Relaxed crystal structures

NaIn5Te8 (P-42m), relaxed in r2SCAN+rVV10:
{"group": "P-42m", "cell": {"a": 6.244, "c": 13.239}, "sites": [["Na", "1a", 0, 0, 0], ["In", "1b", 0.5, 0.5, 0.5], ["In", "4m", 0, 0.5, 0.2568], ["Te", "4n", 0.2762, 0.2762, 0.1328], ["Te", "4n", 0.2234, 0.2234, 0.6066]]}
